Relaxed crystal structures

Sc3Se2S (Immm), relaxed in r2SCAN:
{"group": "Immm", "cell": {"a": 3.799, "b": 5.344, "c": 11.532}, "sites": [["Sc", "2a", 0, 0, 0], ["Sc", "4i", 0, 0, 0.3539], ["Se", "4j", 0.5, 0, 0.1716], ["S", "2d", 0.5, 0, 0.5]]}

Sc3Bi2Se (P-3m1), relaxed in r2SCAN:
{"group": "P-3m1", "cell": {"a": 4.105, "c": 10.17}, "sites": [["Se", "1a", 0, 0, 0], ["Sc", "2d", "1/3", "2/3", 0.1472], ["Bi", "2d", "1/3", "2/3", 0.6756], ["Sc", "1b", 0, 0, 0.5]]}
